Relaxed surfaces of Co4Pt (I4/m)

Miller indices refer to the conventional cell with roughly a = 5.7 Å, c = 3.6 Å. A slab's termination, or an adsorbate's site, needn't be the most stable one. Unless it was free, the lattice is the bulk crystal's, which may come from another functional.

A (121) slab (20 Co and 5 Pt atoms, net moment 40.4 μB), relaxed in r2SCAN:
25
Lattice="4.4405 0 0 2.1957 6.3952 0 0 0 22.6705" pbc="T T F"
Pt 3.699 1.291 7.089
Co 1.485 2.567 7.218
Co 3.659 3.881 7.234
Co 5.91 5.118 7.251
Co 3.686 6.389 7.255
Co 2.923 0.049 9.206
Co 0.768 1.274 9.199
Co 2.938 2.539 9.219
Co 2.954 5.171 9.178
Pt 5.169 3.858 9.295
Co 2.224 1.303 11.244
Pt 0 0 11.335
Co 4.359 2.575 11.343
Co 2.277 3.82 11.327
Co 4.412 5.093 11.427
Pt 1.467 2.537 13.376
Co 3.682 1.224 13.493
Co 3.698 3.856 13.451
Co 5.868 5.121 13.472
Co 3.713 6.346 13.465
Co 2.951 0.006 15.416
Co 0.726 1.277 15.419
Co 2.977 2.514 15.437
Co 5.151 3.828 15.453
Pt 2.937 5.104 15.581

A (231) slab (28 Co and 7 Pt atoms, net moment 57 μB), relaxed in r2SCAN:
35
Lattice="4.4405 0 0 -0.781 9.183 0 0 0 24.128" pbc="T T F"
Co 3.443 2.714 7.341
Co 1.429 1.364 7.48
Pt 3.667 0.187 7.663
Co 0.697 8.139 8.113
Co 2.946 6.968 8.412
Co 0.738 5.803 8.702
Pt 0.844 3.3 8.944
Co 3.057 4.563 8.912
Co 2.986 1.926 9.491
Co 0.793 0.726 9.7
Co 2.142 8.688 10.004
Co 0.018 7.463 10.296
Pt 2.254 6.211 10.722
Co 0.041 4.917 10.949
Co 2.27 3.672 11.109
Co -0.024 2.512 11.345
Co 2.222 1.254 11.684
Pt 0 0 12.064
Co 1.438 7.929 12.444
Co 3.684 6.671 12.783
Co 1.389 5.511 13.019
Co 3.619 4.267 13.179
Pt 1.405 2.973 13.406
Co 3.641 1.72 13.832
Co 1.517 0.495 14.124
Co 2.867 8.457 14.428
Co 0.674 7.257 14.637
Co 0.602 4.62 15.216
Pt 2.815 5.883 15.184
Co 2.921 3.38 15.426
Co 0.713 2.215 15.716
Co 2.963 1.044 16.015
Pt -0.008 8.996 16.465
Co 2.231 7.819 16.648
Co 0.216 6.469 16.788

A (101) slab (16 Co and 4 Pt atoms, net moment 32.6 μB), relaxed in r2SCAN:
20
Lattice="4.4405 0 0 0.7319 4.3798 0 0 0 25.8501" pbc="T T F"
Co 4.386 2.247 7.336
Co 2.224 1.221 7.913
Pt 0.751 4.37 8.263
Co 2.945 3.271 8.936
Co 0.807 2.134 9.607
Co 2.954 1.013 10.155
Co 1.491 4.317 10.799
Pt 3.691 3.139 11.41
Co 1.465 1.978 11.985
Co 3.766 0.864 12.636
Co 2.188 4.177 13.214
Co 4.489 3.063 13.865
Pt 2.263 1.902 14.44
Co 4.462 0.724 15.051
Co 2.999 4.028 15.695
Co 0.706 2.907 16.243
Co 3.008 1.77 16.914
Pt 0.762 0.671 17.588
Co 3.729 3.82 17.937
Co 1.567 2.794 18.514

A (100) slab (16 Co and 4 Pt atoms, net moment 32.8 μB), relaxed in r2SCAN:
20
Lattice="3.6056 0 0 0 5.7391 0 0 0 25.0318" pbc="T T F"
Co 0 3.387 7.321
Co 1.803 1.789 7.78
Pt 0 0.017 8.123
Co 1.803 3.994 8.791
Co 0 2.3 9.375
Co 1.803 0.533 9.919
Co 0 4.649 10.516
Pt 1.803 2.879 11.105
Co 0 1.107 11.632
Co 1.803 5.214 12.146
Co 0 3.395 12.886
Co 1.803 1.763 13.4
Pt 0 5.73 13.927
Co 1.803 3.959 14.516
Co 0 2.337 15.113
Co 1.803 0.569 15.657
Co 0 4.614 16.24
Pt 1.803 2.853 16.909
Co 0 1.081 17.251
Co 1.803 5.222 17.711
